Relaxed structures: amorphous Al66Mg25Y9 oxide

A learned potential made each cell by melting and quenching, and DFT then relaxed it at 0 K.

A cell of the glass, with its volume free (Al28Mg10O58Y4), relaxed in r2SCAN+rVV10:
100
Lattice="10.4066 0 0 0 10.4066 0 0 0 10.4066" pbc="T T T"
O 0.087 2.971 0.017
O 3.197 6.427 0.092
Al 4.195 4.967 0.499
O 0.437 0.162 0.609
O 4.664 0.614 0.683
Al 3.965 9.419 0.68
Al 1.129 1.807 0.776
O 0.201 7.579 1.039
O 5.632 5.612 1.282
O 7.361 10.132 1.364
O 8.529 4.286 1.543
Mg 1.837 6.097 1.549
Al 6.3 7.25 1.506
Al 7.566 1.44 1.612
O 2.993 4.36 1.648
Al 9.297 6.182 1.561
Al 0.796 9.112 1.649
O 2.552 9.274 1.705
O 5.055 8.504 1.781
O 1.316 2.167 2.448
O 7.789 6.751 2.362
Mg 6.946 4.891 2.508
Mg 5.721 10.258 2.505
O 8.936 1.59 2.635
O 0.115 5.522 2.689
O 6.364 1.712 2.941
Al 2.651 3.313 2.99
O 3.716 1.858 3.1
Mg 3.761 7.968 3.225
O 2.435 6.649 3.325
O 0.435 9.358 3.335
Y 9.847 3.334 3.372
Y 2.103 0.459 3.822
O 5.207 6.79 3.924
Al 5.113 2.504 3.982
O 6.114 4.11 4.111
O 1.373 3.975 4.184
Al 1.208 5.86 4.253
O 3.792 9.574 4.323
O 6.497 9.675 4.288
O 3.737 3.838 4.492
Al 4.723 5.278 4.623
Y 8.138 0.889 4.696
O 10.327 1.186 4.922
Al 0.057 8.813 4.935
O 0.165 7.049 5.135
O 8.354 3.189 5.17
Al 5.11 10.09 5.311
Y 6.618 7.583 5.392
O 5.155 1.47 5.531
O 8.07 5.826 5.511
O 2.468 1.72 5.737
Al 7.059 4.343 5.746
O 8.84 8.795 5.666
Al 2.25 3.651 5.803
O 2.118 5.458 5.9
O 1.195 9.635 6.061
O 5.438 5.427 6.213
Al 9.157 6.973 6.336
Al 0.848 1.242 6.393
O 5.707 9.186 6.726
O 0.717 3.143 6.759
Al 3.91 1.682 6.868
O 8.123 1.055 6.976
Mg 9.135 2.786 6.956
O 3.561 3.444 7.217
O 3.485 10.275 7.265
O 6.567 3.557 7.36
Al 1.655 6.074 7.419
Al 2.193 9.09 7.435
O 7.826 7.446 7.505
Mg 7.939 9.521 7.469
O 10.313 6.55 7.679
O 2.806 7.39 7.653
Al 5.04 4.404 7.809
O 0.477 1.11 8.119
Al 5.034 9.944 8.247
O 4.88 1.412 8.415
Mg 6.903 1.795 8.43
O 8.914 3.881 8.626
Mg 1.367 2.95 8.71
O 5.167 5.981 8.722
O 1.396 4.947 8.776
Al 10.055 5.161 8.827
O 1.179 8.957 8.86
O 6.657 10.157 8.912
Mg 7.087 6.477 8.987
Al 3.881 7.129 9.068
O 9.053 9.389 9.318
Al 0.156 10.301 9.287
O 4.23 8.826 9.428
Mg 10.128 7.726 9.491
O 4.664 3.658 9.784
O 2.452 1.91 10.021
Al 4.197 1.95 10.021
O 9.192 6.027 10.088
Al 7.503 9.413 10.221
O 7.576 2.165 10.394
Al 8.804 3.408 10.403
O 6.953 7.772 10.373

A cell of the glass, with its volume free (Al29Mg11O59Y3), relaxed in r2SCAN+rVV10:
102
Lattice="10.4826 0 0 0 10.4826 0 0 0 10.4826" pbc="T T T"
Y 4.845 4.024 0.021
O 3.907 10.08 0.038
O 0.217 3.793 0.267
O 3.01 3.092 0.614
Y 1.71 0.076 0.736
O 1.685 8.226 0.71
O 8.302 8.479 0.66
Al 10.135 8.444 0.879
O 6.343 2.277 1.128
O 8.495 4.188 1.063
Mg 8.768 6.15 1.097
Al 2.883 6.981 1.052
O 6.921 6.535 1.638
Al 4.407 9.447 1.592
Al 10.112 3.377 1.937
O 4.202 7.74 1.931
Al 7.147 8.255 1.945
O 6.07 9.673 2.046
O 4.704 4.68 2.085
O 0.948 2.024 2.182
O 10.279 9.85 2.184
O 9.989 7.197 2.301
O 2.313 6.064 2.451
O 3.149 10.246 2.47
O 8.999 2.093 2.568
Al 7.306 2.587 2.552
Y 2.624 3.76 2.719
Al 6.081 5.507 2.731
Al 10.309 0.903 3.107
O 0.328 4.529 3.063
Al 0.711 6.242 3.129
O 7.002 4.123 3.405
O 7.762 8.478 3.559
Mg 3.736 6.794 3.676
O 3.591 2.205 3.804
Mg 9.801 8.563 3.798
Mg 6.734 10.168 3.827
Al 2.884 0.629 3.914
O 6.839 1.634 4.084
O 1.175 0.357 4.22
O 5.763 6.473 4.171
O 0.936 7.247 4.601
Mg 4.902 3.207 4.781
O 9.379 0.736 4.882
O 3.686 4.907 4.86
Al 7.617 4.532 5.025
O 8.426 6.008 4.95
Al 7.418 7.543 5.137
O 3.771 10.341 5.275
Al 8.037 1.746 5.415
O 3.87 7.657 5.511
O 9.028 8.24 5.636
O 8.737 3.342 5.692
O 6.518 9.381 5.657
Al 0.493 0.713 5.829
Al 4.93 5.937 5.808
Mg 10.161 6.318 5.784
O 6.183 4.244 5.992
Al 4.795 9.06 5.993
O 1.999 1.664 6.234
Mg 1.973 8.1 6.237
O 0.673 4.686 6.275
O 6.358 6.879 6.533
Al 3.642 1.027 6.631
O 4.484 2.54 6.593
Mg 2.645 4.358 6.661
O 0.649 9.681 6.741
O 7.083 1.576 6.922
Al 10.025 3.567 6.939
Al 9.663 8.787 7.104
O 10.315 1.812 7.311
O 4.131 5.602 7.414
O 5.01 10.116 7.441
Al 6.83 10.351 7.402
Al 5.917 3.062 7.509
O 10.434 7.233 7.615
O 8.41 9.69 7.941
Al 1.62 1.785 8.003
O 2.656 7.926 8.082
Al 6.432 6.16 8.169
O 3.062 0.793 8.297
O 2.034 3.483 8.377
O 9.404 4.407 8.438
O 6.288 4.434 8.667
Al 9.569 6.185 8.749
Al 3.849 6.826 8.676
O 7.959 6.751 8.761
Mg 9.691 0.589 9.022
Al 4.585 0.312 9.1
O 5.39 2.078 9.111
O 5.49 7.389 9.059
Mg 1.139 7.985 9.249
O 6.463 10.364 9.396
Mg 7.254 8.47 9.493
O 0.965 1.53 9.669
O 8.434 1.96 9.704
O 0.036 9.522 9.891
Al 9.084 3.564 9.996
Al 6.792 1.492 10.117
Al 1.651 3.163 10.051
O 3.366 5.98 10.168
O 10.218 6.728 10.25

A cell of the glass, with its volume free (Al28Mg10O58Y4), relaxed in r2SCAN+rVV10:
100
Lattice="10.3875 0 0 0 10.3875 0 0 0 10.3875" pbc="T T T"
O 7.986 2.54 0.213
O 3.926 9.289 0.209
Mg 5.866 8.63 0.343
Mg 6.183 3.298 0.425
O 4.82 6.7 0.449
O 8.952 9.436 0.376
O 1.093 9.889 0.619
Al 9.458 3.337 0.669
O 4.118 4.153 0.682
Mg 7.993 0.709 0.823
Al 3.312 5.71 0.828
Al 1.432 1.384 0.978
Al 6.43 5.904 1.254
O 5.052 1.736 1.449
Al 8.952 8.075 1.491
O 10.173 6.727 1.588
O 7.317 7.473 1.557
O 2.114 2.747 1.95
Al 3.851 2.985 1.979
O 6.815 4.347 2.047
O 5.543 9.314 2.215
O 10.059 3.806 2.253
O 2.567 6.349 2.26
Y 3.399 8.505 2.291
O 0.17 1.17 2.496
Al 0.708 9.837 2.514
O 2.478 0.145 2.654
Al 5.682 0.647 2.696
O 7.432 0.766 2.781
O 5.67 6.307 2.928
Al 0.969 6.737 2.941
O 9.437 9.118 2.875
O 1.415 8.386 3.227
Al 6.058 7.975 3.275
Al 0.655 2.705 3.376
O 4.529 3.613 3.426
Al 5.963 4.668 3.634
Mg 9.146 4.689 3.722
Al 8.345 10.089 3.835
O 4.723 0.836 4.133
Al 2.958 0.859 4.156
O 10.317 6.269 4.298
O 4.534 8.093 4.294
O 7.198 8.785 4.338
O 2.095 2.391 4.516
O 7.504 4.645 4.675
O 9.975 3.269 4.896
Mg 3.58 3.906 5.092
O 8.937 0.34 5.349
O 5.209 5.141 5.315
O 2.779 5.695 5.365
Al 4.291 6.751 5.406
O 2.754 0.138 5.742
Al 0.057 7.299 5.739
Mg 8.396 2.225 5.898
Al 7.216 8.371 6.034
O 0.83 8.853 6.088
Al 6.875 5.325 6.163
Y 4.977 0.431 6.327
O 8.894 7.991 6.314
O 6.479 2.026 6.42
O 6.19 7.008 6.418
Mg 1.94 1.923 6.465
Al 9.906 9.957 6.648
Mg 10.182 4.431 6.659
O 3.837 2.688 6.757
O 3.36 7.674 6.837
Al 2.416 6.128 7.041
O 0.67 6.209 7.002
Al 2.409 9.236 6.998
O 6.692 9.67 7.049
O 0.389 1.001 7.267
O 8.441 5.505 7.285
Al 5.458 2.987 7.453
O 6.339 4.468 7.644
O 1.212 3.381 7.726
O 8.886 3.023 7.795
O 3.551 5.331 8.125
O 3.712 10.2 8.072
Mg 8.791 7.2 8.173
O 9.141 9.678 8.28
Al 10.368 2.274 8.407
Y 5.434 6.346 8.623
O 1.465 9.191 8.593
Al 8.024 4.396 8.713
Al 7.394 9.58 8.676
O 7.011 7.887 9.04
O 5.135 2.597 9.128
Y 2.927 3.484 9.149
O 10.103 7.416 9.531
Al 10.349 9.179 9.626
Al 2.678 9.962 9.588
O 9.483 4.714 9.897
O 6.556 0.013 9.963
Mg 4.785 0.864 9.995
O 6.837 5.165 9.959
O 2.724 1.326 10.065
O 0.23 2.197 10.192
O 1.87 5.398 10.231
Al 0.234 5.995 10.365
